Relaxed point defects in Ca3Al2O6 (R3c)

Each is one defect in a periodic cell, named by the atoms that it adds and removes. Nearby atoms may have rearranged, and its site needn't be the most stable one. Unless it was free, the lattice is the bulk crystal's, which may come from another functional.

One O vacancy (Al12Ca18O35), relaxed in r2SCAN:
65
Lattice="5.3832 9.324 0 0 -18.648 0 0 6.216 -8.8724" pbc="T T T"
Ca 0.037 6.189 -8.834
O 2.134 -5.631 -8.731
O 4.831 0.939 -8.71
O 3.913 4.532 -8.671
Ca 0.011 -6.237 -7.548
Al 2.389 -1.504 -7.468
Al 0.083 2.787 -7.535
Al 2.884 8.025 -7.477
O 3.971 -2.209 -7.267
O 5.267 13.808 -7.175
O 1.757 2.415 -7.064
O 1.547 6.957 -7.138
O 2.253 -9.021 -7.016
O 1.255 -2.8 -7.019
Ca 2.861 -4.732 -6.746
Ca 5.144 -0.12 -6.693
Ca 2.651 4.788 -6.742
O 4 7.448 -6.256
O 4.353 11.496 -6.318
O 2.5 -0.298 -6.191
O 1.697 -6.564 -5.887
O 4.171 1.849 -5.897
Al 2.851 -7.868 -5.778
Al 2.481 1.408 -5.77
O 4.818 4.828 -5.829
Ca 5.364 -3.122 -5.686
Al 5.369 6.483 -5.745
O 0.112 -10.414 -4.568
O 3.519 -4.01 -4.64
O 1.635 4.975 -4.638
Ca 2.459 -10.857 -4.526
Ca 0.047 3.261 -4.539
Ca 5.369 3.116 -4.394
O 3.203 -8.709 -4.265
Ca 2.795 -1.753 -4.338
O 1.552 1.559 -4.278
O 0.543 -2.117 -4.221
Ca 5.312 9.38 -3.282
Al 2.968 -4.602 -3.091
Al 2.453 4.851 -3.101
Al 5.277 -0.265 -3.034
O 0.122 -7.886 -2.772
O 1.389 -5.243 -2.734
O 3.865 3.891 -2.745
O 4.064 -5.905 -2.579
O 2.979 6.481 -2.648
O 3.616 -0.555 -2.466
Ca 0.03 -3.321 -2.348
Ca 2.661 1.741 -2.255
Ca 2.508 -7.916 -2.226
O 2.935 -3.239 -1.978
O 1.402 -14.503 -1.883
O 1.106 -10.109 -1.86
O 3.814 -9.844 -1.522
O 0.452 1.614 -1.489
Al 2.522 -11.018 -1.36
Al 5.354 -6.031 -1.343
Al 2.799 -1.629 -1.213
Ca 5.38 3.087 -1.211
O 3.682 1.944 -0.156
O 5.131 5.15 -0.208
O 1.874 -7.048 -0.135
Ca 2.638 -4.763 -0.145
Ca 5.251 0.101 -0.051
Ca 2.829 4.649 -0.082
